Relaxed structures from a DFT study of these cases:
- off-center S on Al's site in Al (Fm-3m)
- interstitial S in Al (Fm-3m)

They can include metastable forms and reference structures, such as a clean host or a free molecule. Learned potentials proposed many of the starting structures, and made any amorphous part.

A periodic cell (216 Al and 1 S atoms), relaxed in r2SCAN:
217
Lattice="0 11.9864 11.9864 11.9864 0 11.9864 11.9864 11.9864 0" pbc="T T T"
Al 5.995 5.995 -0.001
Al 7.989 7.989 -0.001
S 12.985 12.985 2.997
Al 4.096 4.096 4.002
Al 6.019 6.019 3.994
Al 7.965 7.965 3.994
Al 9.889 9.889 4.002
Al 2.273 2.273 4.271
Al 11.711 11.711 4.271
Al 6.021 4.013 6.011
Al 4.013 6.021 6.011
Al 7.994 5.99 5.996
Al 5.99 7.994 5.996
Al 9.971 7.963 6.011
Al 7.963 9.971 6.011
Al 13.99 11.981 6.028
Al 11.981 13.99 6.028
Al 4.096 2.005 6.093
Al 2.005 4.096 6.093
Al 11.98 9.889 6.093
Al 9.889 11.98 6.093
Al 6.019 1.997 8.016
Al 4.013 4.013 8.019
Al 7.994 3.998 7.988
Al 1.997 6.019 8.016
Al 6 6 7.997
Al 9.986 5.99 7.988
Al 3.998 7.994 7.988
Al 7.984 7.984 7.997
Al 11.988 7.965 8.016
Al 15.983 7.989 7.993
Al 5.99 9.986 7.988
Al 9.971 9.971 8.019
Al 13.99 9.983 8.007
Al 17.981 9.988 7.993
Al 7.965 11.988 8.016
Al 11.979 11.979 8.015
Al 15.987 11.98 8.007
Al 9.983 13.99 8.007
Al 13.992 13.992 8.015
Al 7.989 15.983 7.993
Al 11.98 15.987 8.007
Al 9.988 17.981 7.993
Al 7.965 1.997 9.963
Al 9.971 4.013 9.961
Al 7.984 6 9.982
Al 11.988 6.019 9.963
Al 15.983 5.995 9.987
Al 1.997 7.965 9.963
Al 6 7.984 9.982
Al 9.986 7.994 9.991
Al 13.992 7.994 9.992
Al 17.98 7.991 9.988
Al 4.013 9.971 9.961
Al 7.994 9.986 9.991
Al 11.987 9.988 9.997
Al 15.985 9.986 9.993
Al 19.976 9.988 9.987
Al 6.019 11.988 9.963
Al 9.988 11.987 9.997
Al 13.984 11.987 10
Al 17.977 11.979 9.992
Al 7.994 13.992 9.992
Al 11.987 13.984 10
Al 15.982 13.984 9.997
Al 5.995 15.983 9.987
Al 9.986 15.985 9.993
Al 13.984 15.982 9.997
Al 17.977 15.985 9.991
Al 7.991 17.98 9.988
Al 11.979 17.977 9.992
Al 15.985 17.977 9.991
Al 9.988 19.976 9.987
Al 9.889 2.005 11.886
Al 11.98 4.096 11.886
Al 2.005 9.889 11.886
Al 4.096 11.98 11.886
Al 7.963 4.013 11.969
Al 9.971 6.021 11.969
Al 13.99 6.009 11.981
Al 4.013 7.963 11.969
Al 7.994 7.994 11.984
Al 11.987 7.999 11.986
Al 15.985 7.995 11.983
Al 6.021 9.971 11.969
Al 9.992 9.992 11.989
Al 13.985 9.989 11.987
Al 17.976 9.986 11.983
Al 7.999 11.987 11.986
Al 11.988 11.988 11.991
Al 15.982 11.986 11.987
Al 19.962 11.98 11.981
Al 6.009 13.99 11.981
Al 9.989 13.985 11.987
Al 13.982 13.982 11.991
Al 17.972 13.984 11.986
Al 7.995 15.985 11.983
Al 11.986 15.982 11.987
Al 15.979 15.979 11.989
Al 9.986 17.976 11.983
Al 13.984 17.972 11.986
Al 17.977 17.977 11.984
Al 11.98 19.962 11.981
Al 11.711 2.273 13.709
Al 2.273 11.711 13.709
Al 13.99 4.031 13.979
Al 9.889 4.096 13.977
Al 7.965 6.019 13.985
Al 11.979 6.018 13.977
Al 15.987 6.009 13.978
Al 6.019 7.965 13.985
Al 9.988 7.999 13.985
Al 13.984 8.002 13.984
Al 17.977 7.994 13.976
Al 4.096 9.889 13.977
Al 7.999 9.988 13.985
Al 11.988 9.994 13.986
Al 15.982 9.989 13.983
Al 19.962 9.983 13.978
Al 6.018 11.979 13.977
Al 9.994 11.988 13.986
Al 13.984 11.987 13.984
Al 17.969 11.987 13.984
Al 21.94 11.981 13.979
Al 4.031 13.99 13.979
Al 8.002 13.984 13.984
Al 11.987 13.984 13.984
Al 15.977 13.982 13.986
Al 19.953 13.992 13.977
Al 6.009 15.987 13.978
Al 9.989 15.982 13.983
Al 13.982 15.977 13.986
Al 17.972 15.982 13.985
Al 7.994 17.977 13.976
Al 11.987 17.969 13.984
Al 15.982 17.972 13.985
Al 9.983 19.962 13.978
Al 13.992 19.953 13.977
Al 11.981 21.94 13.979
Al 11.981 4.031 15.987
Al 9.983 6.009 15.988
Al 13.992 6.018 15.99
Al 7.994 7.994 15.99
Al 11.987 8.002 15.982
Al 15.982 7.999 15.981
Al 6.009 9.983 15.988
Al 9.989 9.989 15.983
Al 13.982 9.994 15.98
Al 17.972 9.988 15.981
Al 4.031 11.981 15.987
Al 8.002 11.987 15.982
Al 11.987 11.987 15.982
Al 15.977 11.988 15.98
Al 19.953 11.979 15.99
Al 6.018 13.992 15.99
Al 9.994 13.982 15.98
Al 13.984 13.984 15.982
Al 17.969 13.984 15.982
Al 21.94 13.99 15.987
Al 7.999 15.982 15.981
Al 11.988 15.977 15.98
Al 15.982 15.982 15.983
Al 19.962 15.987 15.988
Al 9.988 17.972 15.981
Al 13.984 17.969 15.982
Al 17.977 17.977 15.99
Al 11.979 19.953 15.99
Al 15.987 19.962 15.988
Al 13.99 21.94 15.987
Al 11.98 6.009 17.985
Al 9.986 7.995 17.983
Al 13.984 7.999 17.98
Al 7.995 9.986 17.983
Al 11.986 9.989 17.98
Al 15.979 9.992 17.977
Al 6.009 11.98 17.985
Al 9.989 11.986 17.98
Al 13.982 11.988 17.975
Al 17.972 11.987 17.98
Al 7.999 13.984 17.98
Al 11.988 13.982 17.975
Al 15.982 13.985 17.98
Al 19.962 13.99 17.985
Al 9.992 15.979 17.977
Al 13.985 15.982 17.98
Al 17.976 15.985 17.983
Al 21.97 15.987 17.985
Al 11.987 17.972 17.98
Al 15.985 17.976 17.983
Al 19.976 17.981 17.981
Al 13.99 19.962 17.985
Al 17.981 19.976 17.981
Al 15.987 21.97 17.985
Al 11.979 7.994 19.974
Al 9.986 9.986 19.973
Al 13.984 9.988 19.969
Al 7.994 11.979 19.974
Al 11.987 11.987 19.966
Al 15.982 11.987 19.969
Al 9.988 13.984 19.969
Al 13.984 13.984 19.966
Al 17.977 13.992 19.974
Al 11.987 15.982 19.969
Al 15.985 15.985 19.973
Al 13.992 17.977 19.974
Al 17.98 17.98 19.978
Al 19.977 19.977 19.978
Al 11.98 9.983 21.959
Al 9.983 11.98 21.959
Al 13.992 11.979 21.951
Al 11.979 13.992 21.951
Al 15.987 13.99 21.959
Al 13.99 15.987 21.959
Al 11.981 11.981 23.938
Al 13.99 13.99 23.938
Al 15.987 15.987 23.968
Al 21.97 21.97 23.968

A periodic cell (215 Al and 1 S atoms), relaxed in r2SCAN:
216
Lattice="0 11.9864 11.9864 11.9864 0 11.9864 11.9864 11.9864 0" pbc="T T T"
Al 6.003 6.003 -0.002
Al 8.003 8.003 0.002
Al 10.006 10.006 0.007
S 0.44 0.44 0.44
Al 5.996 3.995 1.999
Al 3.995 5.996 1.999
Al 7.987 5.99 1.995
Al 5.99 7.987 1.995
Al 9.981 7.977 2.004
Al 7.977 9.981 2.004
Al 11.967 9.958 2.026
Al 9.958 11.967 2.026
Al 5.996 1.999 3.995
Al 3.981 3.981 3.981
Al 7.992 3.996 3.996
Al 1.999 5.996 3.995
Al 5.988 5.988 3.994
Al 3.996 7.992 3.996
Al 7.981 7.981 3.997
Al 9.975 9.975 4.017
Al 11.981 11.981 4.009
Al 13.974 13.974 3.986
Al 6.003 -0.002 6.003
Al 3.995 1.999 5.996
Al 7.987 1.995 5.99
Al 1.999 3.995 5.996
Al 5.988 3.994 5.988
Al -0.002 6.003 6.003
Al 3.994 5.988 5.988
Al 7.991 5.991 5.991
Al 11.985 5.991 5.991
Al 1.995 7.987 5.99
Al 5.991 7.991 5.991
Al 9.988 7.987 5.995
Al 13.985 7.985 5.999
Al 7.987 9.988 5.995
Al 11.986 9.985 5.997
Al 15.986 9.981 6.004
Al 5.991 11.985 5.991
Al 9.985 11.986 5.997
Al 13.984 11.984 5.996
Al 7.985 13.985 5.999
Al 11.984 13.984 5.996
Al 9.981 15.986 6.004
Al 8.003 0.002 8.003
Al 5.99 1.995 7.987
Al 9.981 2.004 7.977
Al 3.996 3.996 7.992
Al 7.981 3.997 7.981
Al 1.995 5.99 7.987
Al 5.991 5.991 7.991
Al 9.988 5.995 7.987
Al 13.985 5.999 7.985
Al 0.002 8.003 8.003
Al 3.997 7.981 7.981
Al 7.989 7.989 7.989
Al 11.986 7.993 7.993
Al 15.985 7.993 7.993
Al 2.004 9.981 7.977
Al 5.995 9.988 7.987
Al 9.987 9.987 7.992
Al 13.985 9.989 7.993
Al 17.985 9.992 7.995
Al 7.993 11.986 7.993
Al 11.986 11.986 7.991
Al 15.985 11.987 7.994
Al 5.999 13.985 7.985
Al 9.989 13.985 7.993
Al 13.984 13.984 7.99
Al 7.993 15.985 7.993
Al 11.987 15.985 7.994
Al 9.992 17.985 7.995
Al 10.006 0.007 10.006
Al 7.977 2.004 9.981
Al 11.967 2.026 9.958
Al 9.975 4.017 9.975
Al 7.987 5.995 9.988
Al 11.986 5.997 9.985
Al 15.986 6.004 9.981
Al 2.004 7.977 9.981
Al 5.995 7.987 9.988
Al 9.987 7.992 9.987
Al 13.985 7.993 9.989
Al 17.985 7.995 9.992
Al 0.007 10.006 10.006
Al 4.017 9.975 9.975
Al 7.992 9.987 9.987
Al 11.985 9.988 9.988
Al 15.982 9.99 9.99
Al 19.978 9.994 9.994
Al 2.026 11.967 9.958
Al 5.997 11.986 9.985
Al 9.988 11.985 9.988
Al 13.983 11.985 9.987
Al 17.977 11.988 9.992
Al 7.993 13.985 9.989
Al 11.985 13.983 9.987
Al 15.98 13.984 9.988
Al 6.004 15.986 9.981
Al 9.99 15.982 9.99
Al 13.984 15.98 9.988
Al 17.977 15.979 9.989
Al 7.995 17.985 9.992
Al 11.988 17.977 9.992
Al 15.979 17.977 9.989
Al 9.994 19.978 9.994
Al 9.958 2.026 11.967
Al 11.981 4.009 11.981
Al 5.991 5.991 11.985
Al 9.985 5.997 11.986
Al 13.984 5.996 11.984
Al 7.993 7.993 11.986
Al 11.986 7.991 11.986
Al 15.985 7.994 11.987
Al 2.026 9.958 11.967
Al 5.997 9.985 11.986
Al 9.988 9.988 11.985
Al 13.983 9.987 11.985
Al 17.977 9.992 11.988
Al 4.009 11.981 11.981
Al 7.991 11.986 11.986
Al 11.982 11.982 11.982
Al 15.981 11.987 11.987
Al 19.993 11.99 11.99
Al 5.996 13.984 11.984
Al 9.987 13.983 11.985
Al 13.982 13.982 11.983
Al 17.975 13.982 11.988
Al 7.994 15.985 11.987
Al 11.987 15.981 11.987
Al 15.981 15.981 11.988
Al 19.971 15.984 11.986
Al 9.992 17.977 11.988
Al 13.982 17.975 11.988
Al 11.99 19.993 11.99
Al 15.984 19.971 11.986
Al 13.974 3.986 13.974
Al 7.985 5.999 13.985
Al 11.984 5.996 13.984
Al 5.999 7.985 13.985
Al 9.989 7.993 13.985
Al 13.984 7.99 13.984
Al 7.993 9.989 13.985
Al 11.985 9.987 13.983
Al 15.98 9.988 13.984
Al 5.996 11.984 13.984
Al 9.987 11.985 13.983
Al 13.982 11.983 13.982
Al 17.975 11.988 13.982
Al 3.986 13.974 13.974
Al 7.99 13.984 13.984
Al 11.983 13.982 13.982
Al 15.977 13.983 13.983
Al 19.965 13.991 13.991
Al 9.988 15.98 13.984
Al 13.983 15.977 13.983
Al 17.976 15.982 13.985
Al 21.956 15.998 13.988
Al 11.988 17.975 13.982
Al 15.982 17.976 13.985
Al 13.991 19.965 13.991
Al 15.998 21.956 13.988
Al 23.918 14.07 14.07
Al 14.07 23.918 14.07
Al 9.981 6.004 15.986
Al 7.993 7.993 15.985
Al 11.987 7.994 15.985
Al 6.004 9.981 15.986
Al 9.99 9.99 15.982
Al 13.984 9.988 15.98
Al 17.977 9.989 15.979
Al 7.994 11.987 15.985
Al 11.987 11.987 15.981
Al 15.981 11.988 15.981
Al 19.971 11.986 15.984
Al 9.988 13.984 15.98
Al 13.983 13.983 15.977
Al 17.976 13.985 15.982
Al 21.956 13.988 15.998
Al 11.988 15.981 15.981
Al 15.981 15.981 15.981
Al 19.971 15.988 15.988
Al 23.963 16.016 16.016
Al 9.989 17.977 15.979
Al 13.985 17.976 15.982
Al 17.98 17.98 15.983
Al 11.986 19.971 15.984
Al 15.988 19.971 15.988
Al 13.988 21.956 15.998
Al 16.016 23.963 16.016
Al 9.992 7.995 17.985
Al 7.995 9.992 17.985
Al 11.988 9.992 17.977
Al 15.979 9.989 17.977
Al 9.992 11.988 17.977
Al 13.982 11.988 17.975
Al 11.988 13.982 17.975
Al 15.982 13.985 17.976
Al 9.989 15.979 17.977
Al 13.985 15.982 17.976
Al 17.98 15.983 17.98
Al 15.983 17.98 17.98
Al 19.977 17.983 17.983
Al 17.983 19.977 17.983
Al 9.994 9.994 19.978
Al 11.99 11.99 19.993
Al 15.984 11.986 19.971
Al 13.991 13.991 19.965
Al 11.986 15.984 19.971
Al 15.988 15.988 19.971
Al 17.983 17.983 19.977
Al 19.979 19.979 19.979
Al 15.998 13.988 21.956
Al 13.988 15.998 21.956
Al 14.07 14.07 23.918
Al 16.016 16.016 23.963
